Relaxed structures from a DFT study of an adatom of Si on free-standing monolayer 2H-MoTe2

They can include metastable forms and reference structures, such as a clean host or a free molecule. Learned potentials proposed many of the starting structures, and made any amorphous part.

A slab (Mo36SiTe72, charge +2), relaxed in r2SCAN+rVV10:
109
Lattice="21.2375 0 0 -10.6187 18.3922 0 0 0 20" pbc="T T F"
Te 3.54 2.044 7.517
Te 10.618 2.048 7.46
Te 17.698 2.044 7.517
Te 7.073 2.051 7.484
Te 14.164 2.051 7.485
Te -1.776 5.077 7.521
Te 1.776 5.077 7.52
Te 5.312 5.102 7.484
Te 8.851 5.111 7.455
Te 12.387 5.111 7.454
Te 15.926 5.102 7.483
Te 0 8.147 7.489
Te -3.541 8.169 7.467
Te 3.542 8.169 7.468
Te 7.082 8.173 7.461
Te 10.619 8.173 7.455
Te 14.156 8.174 7.462
Te -5.316 11.242 7.467
Te -1.774 11.238 7.47
Te 1.774 11.238 7.47
Te 5.316 11.242 7.467
Te 8.857 11.242 7.485
Te 12.38 11.242 7.484
Te -7.111 14.316 7.521
Te -3.564 14.32 7.49
Te 0 14.311 7.47
Te 3.564 14.32 7.491
Te 7.11 14.315 7.52
Te 10.619 14.305 7.517
Te -5.335 17.393 7.521
Te -1.775 17.377 7.468
Te 1.774 17.377 7.467
Te 5.333 17.393 7.519
Te 0 1.995 7.652
Te -8.892 17.395 7.652
Te 8.89 17.395 7.655
Mo 7.094 0.01 9.283
Mo 10.619 0.006 9.261
Mo 14.143 0.009 9.284
Mo 5.314 3.069 9.304
Mo 8.855 3.075 9.262
Mo 12.381 3.076 9.261
Mo 15.924 3.07 9.304
Mo 0 6.106 9.305
Mo 3.555 6.14 9.283
Mo 7.09 6.132 9.262
Mo 10.619 6.132 9.253
Mo 14.147 6.131 9.261
Mo 17.682 6.141 9.283
Mo -1.776 9.19 9.268
Mo 1.776 9.191 9.268
Mo 5.314 9.195 9.261
Mo 8.854 9.186 9.262
Mo 12.383 9.187 9.262
Mo 15.925 9.195 9.261
Mo 7.078 12.245 9.284
Mo 14.158 12.244 9.284
Mo -3.549 12.26 9.268
Mo 0.001 12.263 9.262
Mo 3.548 12.259 9.268
Mo 10.62 12.257 9.305
Mo -5.332 15.341 9.306
Mo -1.772 15.336 9.268
Mo 1.771 15.337 9.268
Mo 5.333 15.342 9.306
Mo 3.564 0.061 9.359
Mo 17.668 0.061 9.359
Mo 1.834 3.058 9.359
Mo 19.403 3.057 9.359
Mo 8.887 15.271 9.359
Mo 12.349 15.276 9.36
Mo 0.003 0.003 9.523
Te 7.114 2.057 11.078
Te 10.618 2.05 11.058
Te 14.123 2.057 11.077
Te 5.338 5.134 11.078
Te 8.86 5.116 11.059
Te 12.378 5.116 11.059
Te 15.9 5.134 11.078
Te -1.808 5.161 11.106
Te 1.808 5.161 11.107
Te -3.55 8.192 11.07
Te 0 8.185 11.07
Te 3.55 8.192 11.07
Te 7.084 8.172 11.059
Te 10.619 8.163 11.06
Te 14.154 8.172 11.057
Te -5.3 11.223 11.071
Te -1.769 11.241 11.059
Te 1.768 11.241 11.06
Te 5.3 11.223 11.071
Te 8.842 11.204 11.077
Te 12.396 11.203 11.078
Te -7.054 14.247 11.108
Te 7.054 14.247 11.109
Te -3.531 14.301 11.071
Te 0 14.305 11.06
Te 3.531 14.301 11.069
Te -5.247 17.38 11.108
Te -1.751 17.372 11.07
Te 1.75 17.373 11.071
Te 5.245 17.379 11.109
Te 3.609 2.085 11.172
Te 17.627 2.085 11.173
Te -0.001 2.234 11.184
Te 10.618 14.225 11.174
Te -8.686 17.276 11.184
Te 8.688 17.278 11.175
Si 21.235 0 12.546

A slab (Mo36SiTe72, net moment 2 μB), relaxed in r2SCAN+rVV10:
109
Lattice="21.2375 0 0 -10.6187 18.3922 0 0 0 20" pbc="T T F"
Te 3.54 2.044 6.994
Te 7.081 2.044 6.987
Te 10.619 2.044 6.987
Te 14.16 2.044 6.994
Te 0.005 2.056 6.972
Te 17.695 2.056 6.972
Te -1.769 5.107 6.998
Te 1.772 5.113 6.987
Te 5.31 5.11 6.987
Te 8.85 5.109 6.99
Te 12.389 5.11 6.987
Te 15.928 5.113 6.987
Te -3.538 8.175 6.991
Te 0 8.175 6.991
Te 3.539 8.175 6.992
Te 7.079 8.174 6.987
Te 10.62 8.174 6.987
Te 14.16 8.175 6.993
Te -5.308 11.24 6.991
Te -1.769 11.24 6.995
Te 1.77 11.24 6.99
Te 5.307 11.237 6.986
Te 8.85 11.241 6.994
Te 12.392 11.237 6.987
Te -7.08 14.306 6.998
Te -3.538 14.305 6.99
Te 0.001 14.305 6.99
Te 3.542 14.306 6.998
Te 7.072 14.296 6.972
Te 10.628 14.296 6.972
Te -8.835 17.368 6.972
Te -5.304 17.37 6.987
Te -1.769 17.369 6.992
Te 1.767 17.37 6.987
Te 5.298 17.368 6.972
Te 8.85 17.371 7.018
Mo 0.05 0.029 8.769
Mo 7.079 0.003 8.784
Mo 10.621 0.002 8.784
Mo 17.651 0.029 8.77
Mo 19.469 3.049 8.783
Mo 1.762 3.072 8.781
Mo 5.315 3.068 8.782
Mo 8.85 3.063 8.783
Mo 12.385 3.068 8.782
Mo 15.938 3.072 8.781
Mo 0.007 6.133 8.786
Mo 3.541 6.129 8.784
Mo 7.078 6.132 8.782
Mo 10.622 6.133 8.783
Mo 14.158 6.129 8.784
Mo 17.693 6.133 8.786
Mo -5.306 9.198 8.786
Mo -1.769 9.193 8.787
Mo 1.768 9.198 8.786
Mo 5.313 9.197 8.784
Mo 8.85 9.192 8.782
Mo 12.387 9.197 8.784
Mo -3.541 12.263 8.787
Mo 0.003 12.263 8.787
Mo 3.542 12.256 8.785
Mo 7.07 12.266 8.781
Mo 10.629 12.266 8.781
Mo 14.158 12.256 8.785
Mo -5.304 15.332 8.785
Mo -1.769 15.324 8.786
Mo 1.766 15.332 8.785
Mo 5.325 15.335 8.783
Mo 8.85 15.271 8.77
Mo 12.375 15.335 8.783
Mo -7.077 18.382 8.781
Mo 3.54 18.382 8.781
Te 8.852 17.372 10.49
Te 0.006 2.047 10.587
Te 3.54 2.044 10.57
Te 7.08 2.045 10.579
Te 10.62 2.045 10.579
Te 14.16 2.044 10.57
Te 17.694 2.048 10.588
Te -1.769 5.103 10.572
Te 1.773 5.11 10.581
Te 5.311 5.109 10.579
Te 8.85 5.109 10.575
Te 12.388 5.109 10.579
Te 15.927 5.11 10.581
Te -3.539 8.174 10.582
Te 0.001 8.174 10.582
Te 3.541 8.174 10.577
Te 7.081 8.174 10.579
Te 10.619 8.174 10.579
Te 14.158 8.174 10.577
Te -5.309 11.24 10.582
Te -1.769 11.24 10.579
Te 1.771 11.24 10.582
Te 5.311 11.238 10.581
Te 8.85 11.241 10.57
Te 12.389 11.238 10.581
Te -7.083 14.308 10.572
Te -3.539 14.306 10.582
Te 0.001 14.306 10.582
Te 3.546 14.308 10.572
Te 7.08 14.299 10.587
Te 10.621 14.299 10.587
Te -8.842 17.374 10.587
Te -5.306 17.372 10.581
Te -1.769 17.372 10.577
Te 1.769 17.372 10.581
Te 5.305 17.374 10.587
Si 8.886 17.403 13.028

A slab (Mo36SiTe72, net moment 2 μB), relaxed in r2SCAN+rVV10:
109
Lattice="21.2375 0 0 -10.6187 18.3922 0 0 0 20" pbc="T T F"
Te 7.071 2.03 7.505
Te 10.623 2.043 7.488
Te 14.17 2.049 7.522
Te 5.293 5.109 7.505
Te 8.844 5.106 7.489
Te 12.391 5.11 7.495
Te 15.936 5.093 7.536
Te 1.763 5.152 7.482
Te -3.543 8.164 7.514
Te -0.01 8.165 7.526
Te 3.537 8.185 7.499
Te 7.081 8.178 7.488
Te 10.621 8.175 7.495
Te 14.156 8.173 7.511
Te -5.32 11.242 7.514
Te -1.775 11.237 7.506
Te 1.768 11.244 7.495
Te 5.307 11.243 7.489
Te 8.859 11.247 7.522
Te 12.379 11.255 7.536
Te -3.552 14.301 7.526
Te 0.003 14.302 7.495
Te 3.554 14.313 7.515
Te -5.276 17.343 7.482
Te -1.762 17.363 7.499
Te 1.771 17.367 7.488
Te 3.511 2.027 7.581
Te 17.712 2.034 7.568
Te -1.764 5.066 7.582
Te -7.114 14.332 7.582
Te 7.097 14.306 7.554
Te 10.617 14.322 7.568
Te 5.319 17.386 7.554
Te 0.027 1.97 7.745
Te -8.899 17.431 7.745
Te 8.847 17.369 7.663
Mo 10.63 -0.001 9.285
Mo 14.123 0 9.31
Mo 5.334 3.079 9.307
Mo 8.855 3.058 9.282
Mo 12.381 3.072 9.293
Mo 15.929 3.054 9.347
Mo 0.024 6.135 9.341
Mo 7.076 6.139 9.282
Mo 10.616 6.129 9.285
Mo 14.149 6.126 9.305
Mo 17.687 6.142 9.33
Mo 3.521 6.156 9.304
Mo -1.781 9.201 9.307
Mo 1.771 9.212 9.297
Mo 5.314 9.206 9.285
Mo 8.851 9.187 9.293
Mo 12.38 9.19 9.304
Mo 15.926 9.195 9.306
Mo -3.541 12.249 9.307
Mo 7.061 12.231 9.31
Mo 14.163 12.247 9.33
Mo 0.003 12.263 9.293
Mo 3.541 12.257 9.294
Mo 10.609 12.267 9.347
Mo -5.293 15.346 9.34
Mo -1.756 15.32 9.297
Mo 1.766 15.33 9.294
Mo 5.309 15.327 9.332
Mo -3.528 18.364 9.304
Mo 17.656 0.027 9.398
Mo 19.402 3.046 9.416
Mo 1.823 3.25 9.364
Mo 8.851 15.277 9.398
Mo 12.339 15.28 9.416
Mo -6.894 18.346 9.364
Mo 10.481 18.312 9.586
Te 7.1 2.042 11.086
Te 10.613 2.043 11.081
Te 14.12 2.046 11.107
Te 3.589 2.072 11.11
Te 5.318 5.128 11.086
Te 8.842 5.105 11.072
Te 12.372 5.11 11.091
Te 15.907 5.122 11.116
Te -1.786 5.157 11.141
Te -3.546 8.19 11.112
Te 0 8.204 11.103
Te 3.549 8.201 11.088
Te 7.076 8.169 11.081
Te 10.611 8.16 11.09
Te 14.152 8.171 11.096
Te -5.299 11.226 11.112
Te -1.763 11.244 11.098
Te 1.768 11.247 11.092
Te 5.29 11.22 11.099
Te 8.831 11.205 11.107
Te 12.389 11.215 11.116
Te 7.028 14.226 11.133
Te -7.046 14.267 11.141
Te -3.514 14.29 11.103
Te 0.005 14.3 11.092
Te 3.519 14.293 11.097
Te -1.742 17.366 11.087
Te 1.743 17.363 11.099
Te 5.215 17.366 11.133
Te 17.639 2.058 11.214
Te 0.054 2.22 11.196
Te 1.8 5.225 11.192
Te 10.602 14.247 11.213
Te -8.669 17.329 11.196
Te -5.194 17.339 11.192
Te 8.578 17.214 11.291
Si 10.56 18.359 12.518

A slab (Mo36SiTe72), relaxed in r2SCAN+rVV10:
109
Lattice="21.2375 0 0 -10.6187 18.3922 0 0 0 20" pbc="T T F"
Te 7.074 2.047 7.249
Te 10.614 2.043 7.245
Te 14.154 2.044 7.246
Te 17.679 2.055 7.203
Te 8.845 5.111 7.249
Te 12.384 5.113 7.238
Te 15.926 5.114 7.246
Te -3.538 8.179 7.245
Te 10.616 8.178 7.249
Te 14.157 8.18 7.246
Te -5.31 11.243 7.249
Te 12.384 11.244 7.249
Te -3.54 14.306 7.246
Te -8.85 17.372 7.232
Te -1.773 17.37 7.249
Te 1.767 17.368 7.244
Te -0.011 2.047 7.299
Te 3.532 2.047 7.265
Te -1.771 5.109 7.262
Te 1.775 5.098 7.266
Te 5.306 5.109 7.261
Te 0.002 8.164 7.268
Te 3.539 8.173 7.262
Te 7.078 8.176 7.255
Te -1.766 11.238 7.254
Te 1.774 11.238 7.259
Te 5.311 11.242 7.262
Te 8.848 11.244 7.262
Te -7.084 14.306 7.252
Te 0.004 14.304 7.254
Te 3.551 14.309 7.268
Te 7.092 14.307 7.266
Te 10.613 14.312 7.264
Te -5.312 17.375 7.251
Te 5.309 17.373 7.261
Te 8.841 17.379 7.3
Mo 7.078 0.006 9.043
Mo 10.619 -0.001 9.041
Mo 14.144 0 9.043
Mo 17.672 0.084 9.045
Mo 19.383 3.047 9.045
Mo 8.845 3.066 9.042
Mo 12.382 3.073 9.035
Mo 15.938 3.061 9.032
Mo -3.546 6.145 9.043
Mo 7.08 6.133 9.049
Mo 10.619 6.132 9.04
Mo 14.149 6.134 9.035
Mo -5.307 9.198 9.041
Mo -1.776 9.195 9.05
Mo 8.848 9.195 9.049
Mo 12.387 9.2 9.042
Mo -3.539 12.265 9.043
Mo 0.003 12.261 9.05
Mo 14.154 12.26 9.044
Mo -8.847 15.344 9.046
Mo -5.308 15.327 9.042
Mo -1.772 15.326 9.043
Mo 1.769 15.334 9.049
Mo -7.092 18.383 9.046
Mo 1.793 3.072 9.074
Mo 5.312 3.062 9.055
Mo 0.013 6.115 9.062
Mo 3.539 6.132 9.06
Mo 1.772 9.198 9.057
Mo 5.312 9.195 9.054
Mo 3.54 12.26 9.057
Mo 7.078 12.263 9.06
Mo 10.624 12.262 9.055
Mo 5.33 15.325 9.062
Mo 8.855 15.304 9.074
Mo -10.565 18.363 9.064
Te 7.086 2.042 10.844
Te 10.62 2.046 10.833
Te 14.154 2.052 10.828
Te -1.791 5.106 10.835
Te 5.316 5.109 10.848
Te 8.853 5.109 10.838
Te 12.387 5.11 10.834
Te 15.919 5.11 10.828
Te -3.546 8.178 10.845
Te -0.004 8.172 10.846
Te 7.083 8.173 10.847
Te 10.622 8.172 10.838
Te 14.158 8.174 10.833
Te -5.31 11.241 10.836
Te -1.772 11.242 10.841
Te 8.853 11.235 10.847
Te 12.394 11.236 10.844
Te -7.076 14.306 10.838
Te -3.541 14.306 10.839
Te -0.002 14.307 10.841
Te 3.541 14.311 10.845
Te -5.308 17.369 10.838
Te -1.771 17.371 10.835
Te 1.764 17.375 10.844
Te 5.303 17.391 10.835
Te -0.044 2.046 10.857
Te 3.556 2.032 10.857
Te 17.68 2.054 10.896
Te 1.782 5.118 10.867
Te 3.543 8.179 10.851
Te 1.768 11.242 10.851
Te 5.308 11.236 10.851
Te 7.078 14.291 10.866
Te 10.637 14.298 10.857
Te -8.83 17.36 10.874
Te 8.825 17.408 10.856
Si 20.374 0.499 12.797

A slab (Mo36SiTe72, net moment 2 μB), relaxed in r2SCAN+rVV10:
109
Lattice="21.2375 0 0 -10.6187 18.3922 0 0 0 20" pbc="T T F"
Te 3.538 2.043 6.995
Te 7.08 2.043 6.986
Te 10.618 2.043 6.987
Te 14.159 2.043 6.996
Te 0.003 2.055 6.973
Te 17.693 2.055 6.973
Te -1.77 5.106 7
Te 1.77 5.113 6.986
Te 5.309 5.11 6.987
Te 8.849 5.109 6.991
Te 12.388 5.109 6.987
Te 15.927 5.113 6.987
Te -3.539 8.174 6.99
Te -0.001 8.175 6.99
Te 3.538 8.175 6.993
Te 7.078 8.174 6.986
Te 10.619 8.174 6.987
Te 14.159 8.174 6.993
Te -5.309 11.24 6.99
Te -1.77 11.24 6.995
Te 1.769 11.24 6.989
Te 5.306 11.237 6.986
Te 8.848 11.24 6.995
Te 12.391 11.236 6.985
Te -7.082 14.306 6.998
Te -3.54 14.304 6.989
Te 0 14.304 6.99
Te 3.541 14.307 6.999
Te 7.07 14.296 6.972
Te 10.627 14.296 6.972
Te -8.837 17.368 6.971
Te -5.306 17.369 6.986
Te -1.77 17.369 6.993
Te 1.765 17.37 6.987
Te 5.296 17.368 6.973
Te 8.848 17.371 7.02
Mo 0.05 0.028 8.77
Mo 7.077 0.003 8.784
Mo 10.621 0.002 8.784
Mo 17.647 0.029 8.772
Mo 19.467 3.047 8.784
Mo 1.76 3.072 8.782
Mo 5.314 3.068 8.782
Mo 8.848 3.062 8.783
Mo 12.383 3.069 8.783
Mo 15.938 3.072 8.783
Mo 0.007 6.133 8.786
Mo 3.54 6.127 8.784
Mo 7.076 6.133 8.782
Mo 10.622 6.132 8.783
Mo 14.156 6.127 8.784
Mo 17.691 6.133 8.786
Mo -5.306 9.197 8.786
Mo -1.771 9.192 8.787
Mo 1.766 9.199 8.786
Mo 5.313 9.197 8.783
Mo 8.848 9.19 8.782
Mo 12.386 9.197 8.784
Mo -3.543 12.264 8.786
Mo 0.003 12.263 8.787
Mo 3.54 12.254 8.785
Mo 7.068 12.267 8.781
Mo 10.629 12.265 8.781
Mo 14.156 12.255 8.785
Mo -5.304 15.331 8.785
Mo -1.771 15.323 8.786
Mo 1.764 15.332 8.786
Mo 5.325 15.336 8.784
Mo 8.848 15.269 8.77
Mo 12.373 15.336 8.783
Mo -7.079 18.381 8.781
Mo 3.537 18.38 8.783
Te 8.849 17.37 10.489
Te 0.005 2.047 10.588
Te 3.539 2.043 10.569
Te 7.079 2.044 10.58
Te 10.618 2.045 10.58
Te 14.158 2.043 10.57
Te 17.692 2.048 10.589
Te -1.77 5.103 10.572
Te 1.772 5.11 10.582
Te 5.31 5.109 10.579
Te 8.848 5.109 10.574
Te 12.387 5.109 10.58
Te 15.925 5.11 10.582
Te -3.54 8.174 10.583
Te 0 8.174 10.582
Te 3.54 8.174 10.576
Te 7.079 8.174 10.579
Te 10.618 8.174 10.579
Te 14.157 8.174 10.576
Te -5.311 11.24 10.582
Te -1.77 11.24 10.578
Te 1.77 11.24 10.583
Te 5.309 11.237 10.581
Te 8.848 11.24 10.569
Te 12.388 11.237 10.581
Te -7.085 14.308 10.571
Te -3.541 14.305 10.582
Te 0 14.305 10.582
Te 3.545 14.308 10.572
Te 7.079 14.298 10.588
Te 10.619 14.298 10.587
Te -8.844 17.373 10.588
Te -5.308 17.372 10.581
Te -1.77 17.371 10.576
Te 1.767 17.372 10.583
Te 5.303 17.373 10.589
Si 8.872 17.359 13.029

A slab (Mo36SiTe72, charge +1, net moment 1 μB), relaxed in r2SCAN+rVV10:
109
Lattice="21.2375 0 0 -10.6187 18.3922 0 0 0 20" pbc="T T F"
Te 7.074 2.042 7.439
Te 10.62 2.046 7.427
Te 5.304 5.106 7.439
Te 8.848 5.109 7.429
Te 12.388 5.11 7.43
Te -3.542 8.167 7.447
Te 3.537 8.173 7.439
Te 7.081 8.175 7.427
Te 10.619 8.173 7.43
Te 14.156 8.173 7.444
Te -5.317 11.241 7.447
Te -1.774 11.237 7.446
Te 1.771 11.239 7.436
Te 5.312 11.24 7.432
Te 0 14.306 7.436
Te -1.772 17.37 7.439
Te 1.771 17.373 7.432
Te 3.525 2.036 7.492
Te 14.166 2.05 7.459
Te 17.702 2.05 7.481
Te -1.774 5.078 7.504
Te 1.767 5.103 7.461
Te 15.928 5.103 7.459
Te -0.005 8.158 7.457
Te 8.859 11.243 7.459
Te 12.383 11.243 7.459
Te -7.108 14.317 7.504
Te -3.557 14.309 7.457
Te 3.559 14.317 7.458
Te 7.101 14.308 7.47
Te 10.626 14.305 7.481
Te -5.316 17.371 7.461
Te 5.322 17.388 7.469
Te -0.004 1.999 7.601
Te -8.889 17.389 7.601
Te 8.889 17.394 7.627
Mo 7.085 0.001 9.243
Mo 10.622 0.005 9.227
Mo 5.324 3.074 9.249
Mo 8.852 3.064 9.225
Mo 12.378 3.073 9.232
Mo 3.543 6.136 9.243
Mo 7.079 6.134 9.225
Mo 10.619 6.131 9.225
Mo 14.148 6.127 9.239
Mo -5.31 9.196 9.241
Mo -1.775 9.193 9.243
Mo 1.769 9.198 9.236
Mo 5.315 9.197 9.227
Mo 8.85 9.183 9.232
Mo 12.38 9.19 9.239
Mo 7.069 12.248 9.246
Mo -3.546 12.259 9.243
Mo 0.004 12.264 9.233
Mo 3.545 12.254 9.233
Mo -1.768 15.326 9.236
Mo 1.766 15.336 9.234
Mo 3.523 18.39 9.246
Mo 17.641 0.064 9.31
Mo 19.421 3.044 9.333
Mo 1.787 3.114 9.3
Mo 15.93 3.071 9.274
Mo 0.009 6.125 9.273
Mo 17.679 6.14 9.261
Mo 14.157 12.241 9.26
Mo 10.624 12.262 9.274
Mo 8.876 15.246 9.31
Mo -5.31 15.338 9.273
Mo 5.332 15.34 9.264
Mo 12.346 15.297 9.333
Mo -7.028 18.384 9.3
Mo 0.027 0.016 9.478
Te 10.613 2.046 11.026
Te 14.126 2.049 11.039
Te 7.1 2.05 11.034
Te 5.325 5.124 11.034
Te 8.849 5.109 11.018
Te 12.375 5.111 11.031
Te -3.547 8.189 11.047
Te 0.001 8.191 11.044
Te 3.548 8.187 11.028
Te 7.079 8.169 11.026
Te 10.613 8.162 11.031
Te 14.152 8.171 11.031
Te -5.3 11.226 11.047
Te -1.765 11.243 11.032
Te 1.77 11.242 11.03
Te 5.299 11.222 11.036
Te 8.838 11.209 11.039
Te -3.525 14.298 11.044
Te 0.002 14.304 11.03
Te 3.532 14.301 11.028
Te -1.755 17.372 11.028
Te 1.749 17.37 11.036
Te 3.585 2.07 11.07
Te 17.641 2.073 11.137
Te 15.903 5.127 11.054
Te -1.795 5.154 11.072
Te 1.798 5.17 11.083
Te 12.392 11.209 11.054
Te 7.048 14.248 11.071
Te 10.615 14.241 11.137
Te -7.053 14.261 11.072
Te 8.694 17.281 11.087
Te -5.242 17.365 11.083
Te 5.244 17.372 11.072
Te 0.012 2.215 11.178
Te -8.693 17.294 11.177
Si 10.495 18.315 12.573

A slab (Mo36SiTe72, charge +1, net moment 1 μB), relaxed in r2SCAN+rVV10:
109
Lattice="21.2375 0 0 -10.6187 18.3922 0 0 0 20" pbc="T T F"
Te 7.089 2.048 7.516
Te 10.629 2.046 7.495
Te 14.169 2.046 7.518
Te 3.569 2.061 7.527
Te 1.783 5.099 7.528
Te 5.318 5.116 7.516
Te 8.86 5.115 7.484
Te 12.397 5.113 7.495
Te 15.936 5.092 7.533
Te -0.004 8.141 7.532
Te -3.542 8.162 7.509
Te 3.54 8.177 7.493
Te 7.087 8.182 7.494
Te 10.626 8.179 7.495
Te 14.159 8.174 7.501
Te -5.321 11.243 7.508
Te -1.781 11.234 7.502
Te 1.764 11.235 7.502
Te 5.305 11.239 7.496
Te 8.856 11.247 7.517
Te 12.378 11.255 7.532
Te -3.571 14.318 7.532
Te -0.007 14.303 7.502
Te 3.548 14.31 7.517
Te -5.312 17.387 7.528
Te -1.767 17.37 7.493
Te 1.767 17.368 7.497
Te 17.705 2.025 7.569
Te -1.768 5.058 7.558
Te -7.122 14.331 7.557
Te 7.092 14.304 7.563
Te 10.606 14.32 7.567
Te 5.315 17.382 7.563
Te 8.836 17.363 7.648
Te 0.032 1.965 7.743
Te -8.902 17.438 7.743
Mo 14.122 0.007 9.316
Mo 5.333 3.079 9.325
Mo 8.868 3.08 9.289
Mo 12.392 3.073 9.296
Mo 15.924 3.051 9.346
Mo -3.54 6.134 9.324
Mo 0.009 6.092 9.34
Mo 7.102 6.141 9.289
Mo 10.623 6.133 9.288
Mo 14.154 6.134 9.302
Mo 3.546 6.158 9.31
Mo -1.781 9.193 9.304
Mo 1.778 9.192 9.299
Mo 5.307 9.197 9.29
Mo 8.858 9.195 9.296
Mo 12.39 9.19 9.301
Mo 15.924 9.194 9.301
Mo 7.067 12.227 9.315
Mo -7.076 12.259 9.323
Mo -3.548 12.254 9.304
Mo -0.009 12.257 9.295
Mo 3.537 12.256 9.299
Mo 10.604 12.265 9.344
Mo -1.769 15.336 9.299
Mo 1.764 15.327 9.299
Mo 5.302 15.323 9.34
Mo -5.339 15.354 9.339
Mo -3.513 18.385 9.309
Mo 0 18.39 9.291
Mo 17.666 0.018 9.404
Mo 3.66 0.097 9.378
Mo 1.914 3.122 9.379
Mo 19.4 3.058 9.404
Mo 8.849 15.29 9.403
Mo 12.348 15.27 9.402
Mo 10.462 18.303 9.574
Te 10.623 2.047 11.085
Te 14.122 2.049 11.117
Te 7.126 2.055 11.095
Te 5.343 5.144 11.095
Te 8.863 5.117 11.089
Te 12.383 5.115 11.092
Te 15.91 5.124 11.112
Te -3.547 8.187 11.107
Te 0.001 8.179 11.096
Te 3.55 8.195 11.102
Te 7.085 8.177 11.085
Te 10.621 8.166 11.092
Te 14.157 8.174 11.099
Te -5.303 11.227 11.107
Te -1.772 11.239 11.097
Te 1.76 11.237 11.091
Te 5.288 11.217 11.102
Te 8.836 11.206 11.116
Te 12.392 11.216 11.111
Te 7.027 14.223 11.138
Te -7.059 14.264 11.149
Te -3.536 14.304 11.095
Te -0.007 14.299 11.091
Te 3.513 14.289 11.108
Te -1.747 17.369 11.102
Te 1.739 17.363 11.103
Te 5.212 17.366 11.138
Te 3.644 2.104 11.203
Te 17.638 2.059 11.207
Te 0.05 2.21 11.168
Te -1.795 5.147 11.15
Te 1.819 5.176 11.155
Te 10.602 14.244 11.206
Te -8.681 17.33 11.165
Te -5.228 17.38 11.155
Te 8.573 17.211 11.316
Si 10.599 18.381 12.516

A slab (Mo36SiTe72, charge +1, net moment 1 μB), relaxed in r2SCAN+rVV10:
109
Lattice="21.2375 0 0 -10.6187 18.3922 0 0 0 20" pbc="T T F"
Te 7.074 2.043 7.438
Te 10.619 2.043 7.418
Te 14.164 2.043 7.437
Te 5.307 5.102 7.443
Te 8.849 5.108 7.422
Te 12.389 5.108 7.422
Te 15.931 5.102 7.443
Te -3.539 8.164 7.438
Te 3.539 8.164 7.438
Te 7.082 8.172 7.431
Te 10.619 8.171 7.425
Te 14.156 8.172 7.43
Te -5.315 11.235 7.434
Te -1.772 11.232 7.435
Te 1.773 11.232 7.436
Te 5.315 11.235 7.435
Te -3.558 14.307 7.449
Te 0 14.3 7.429
Te 3.559 14.307 7.45
Te -1.771 17.366 7.423
Te 1.771 17.366 7.424
Te 3.533 2.042 7.475
Te 17.706 2.042 7.475
Te -1.769 5.083 7.476
Te 1.77 5.082 7.477
Te 0 8.149 7.454
Te 8.858 11.241 7.456
Te 12.379 11.241 7.456
Te -7.104 14.307 7.48
Te 7.104 14.307 7.482
Te 10.618 14.302 7.477
Te -5.319 17.376 7.457
Te 5.319 17.376 7.457
Te 0 1.989 7.594
Te -8.886 17.384 7.605
Te 8.886 17.384 7.604
Mo 10.619 -0.001 9.216
Mo 8.855 3.066 9.219
Mo 12.383 3.066 9.219
Mo 3.548 6.132 9.247
Mo 7.085 6.128 9.226
Mo 10.619 6.128 9.219
Mo 14.153 6.128 9.225
Mo 17.691 6.131 9.246
Mo -1.773 9.189 9.235
Mo 1.773 9.189 9.235
Mo 5.311 9.191 9.23
Mo 8.854 9.184 9.231
Mo 12.384 9.183 9.231
Mo 15.926 9.191 9.229
Mo 7.075 12.24 9.249
Mo 14.163 12.24 9.248
Mo -3.544 12.252 9.232
Mo 0 12.258 9.226
Mo 3.544 12.252 9.233
Mo -1.767 15.327 9.225
Mo 1.768 15.327 9.226
Mo -3.525 18.389 9.233
Mo 3.525 18.389 9.233
Mo 3.594 0.035 9.293
Mo 17.644 0.032 9.292
Mo 1.799 3.07 9.31
Mo 5.317 3.067 9.252
Mo 15.92 3.067 9.251
Mo 19.44 3.073 9.309
Mo 0 6.113 9.267
Mo 10.619 12.261 9.272
Mo -5.321 15.334 9.26
Mo 5.32 15.334 9.261
Mo 8.886 15.269 9.318
Mo 12.353 15.267 9.316
Mo -0.001 0.001 9.469
Te 7.107 2.045 11.028
Te 10.619 2.042 11.015
Te 14.131 2.045 11.028
Te 5.33 5.12 11.036
Te 8.857 5.106 11.018
Te 12.382 5.106 11.017
Te 15.908 5.12 11.036
Te -3.546 8.181 11.033
Te 0 8.181 11.037
Te 3.546 8.181 11.034
Te 7.082 8.165 11.024
Te 10.619 8.158 11.026
Te 14.156 8.165 11.023
Te -5.298 11.22 11.036
Te -1.767 11.237 11.025
Te 1.767 11.237 11.026
Te 5.299 11.22 11.036
Te 8.842 11.207 11.044
Te 12.396 11.207 11.043
Te -3.528 14.296 11.028
Te 0 14.301 11.021
Te 3.528 14.296 11.029
Te -1.751 17.367 11.022
Te 1.752 17.367 11.022
Te 3.593 2.072 11.097
Te 17.645 2.072 11.095
Te 1.795 5.149 11.074
Te -1.795 5.15 11.074
Te 10.619 14.243 11.136
Te -7.049 14.251 11.065
Te 7.049 14.251 11.065
Te -8.688 17.286 11.122
Te 8.688 17.286 11.126
Te -5.242 17.368 11.063
Te 5.242 17.368 11.063
Te -0.001 2.191 11.168
Si 10.624 18.209 12.582
